Relaxed structures from a DFT study of the Al vacancy on Al-terminated fluorite AuAl2(111)

They can include metastable forms and reference structures, such as a clean host or a free molecule. Learned potentials proposed many of the starting structures, and made any amorphous part.

A slab (Al53Au27), relaxed in r2SCAN with the first 27 atoms held:
80
Lattice="6.3768 -11.0449 0 6.3768 11.0449 0 0 0 24" pbc="T T F"
Al 4.251 -7.363 6.5
Al 2.126 -3.682 6.5
Al 6.377 -3.682 6.5
Al 0 0 6.5
Al 4.251 0 6.5
Al 8.502 0 6.5
Al 2.126 3.682 6.5
Al 6.377 3.682 6.5
Al 4.251 7.363 6.5
Au 6.377 -8.591 7.368
Au 4.251 -4.909 7.368
Au 8.502 -4.909 7.368
Au 2.126 -1.227 7.368
Au 6.377 -1.227 7.368
Au 10.628 -1.227 7.368
Au 4.251 2.454 7.368
Au 8.502 2.454 7.368
Au 6.377 6.136 7.368
Al 6.377 -6.136 8.236
Al 4.251 -2.454 8.236
Al 8.502 -2.454 8.236
Al 2.126 1.227 8.236
Al 6.377 1.227 8.236
Al 10.628 1.227 8.236
Al 4.251 4.909 8.236
Al 8.502 4.909 8.236
Al 6.377 8.591 8.236
Al 6.363 -8.591 9.946
Al 8.496 -4.897 9.946
Al 2.117 -1.237 9.946
Al 6.383 -1.237 9.946
Al 10.627 -1.227 9.929
Al 4.25 2.455 9.93
Al 8.514 2.454 9.946
Al 6.381 6.148 9.946
Al 4.25 -4.908 9.971
Au 2.121 1.226 10.822
Au 6.38 1.226 10.822
Au 4.25 4.914 10.822
Au 6.388 -6.143 10.879
Au 8.506 -2.451 10.852
Au 4.25 -2.439 10.879
Au 10.627 1.222 10.852
Au 8.489 4.902 10.879
Au 6.371 8.594 10.852
Al 4.25 0.039 11.644
Al 2.158 3.663 11.645
Al 6.342 3.663 11.645
Al 6.388 -3.674 11.721
Al 0.018 0.012 11.694
Al 8.483 0.012 11.694
Al 10.627 3.669 11.72
Al 4.25 7.343 11.695
Al 8.489 7.371 11.721
Al 6.323 -6.104 13.49
Al 4.249 -2.512 13.49
Al 8.491 -2.458 13.47
Al 2.157 1.249 13.459
Al 6.341 1.249 13.459
Al 10.626 1.239 13.47
Al 4.249 4.872 13.459
Al 8.551 4.94 13.49
Al 6.383 8.587 13.47
Au 8.465 -7.34 14.203
Au 4.249 -0.038 14.203
Au 6.409 3.704 14.204
Au 4.249 -7.357 14.328
Au 2.127 -3.682 14.329
Au 6.371 -3.682 14.329
Au 10.626 -3.674 14.279
Au 8.505 -0.001 14.278
Au 12.747 -0.001 14.277
Al 6.371 -8.602 14.935
Al 8.51 -4.897 14.936
Al 2.109 -1.221 14.934
Al 6.388 -1.221 14.934
Al 8.504 2.442 14.935
Al 6.364 6.148 14.936
Al 10.626 -1.225 14.97
Al 4.249 -4.907 15.058
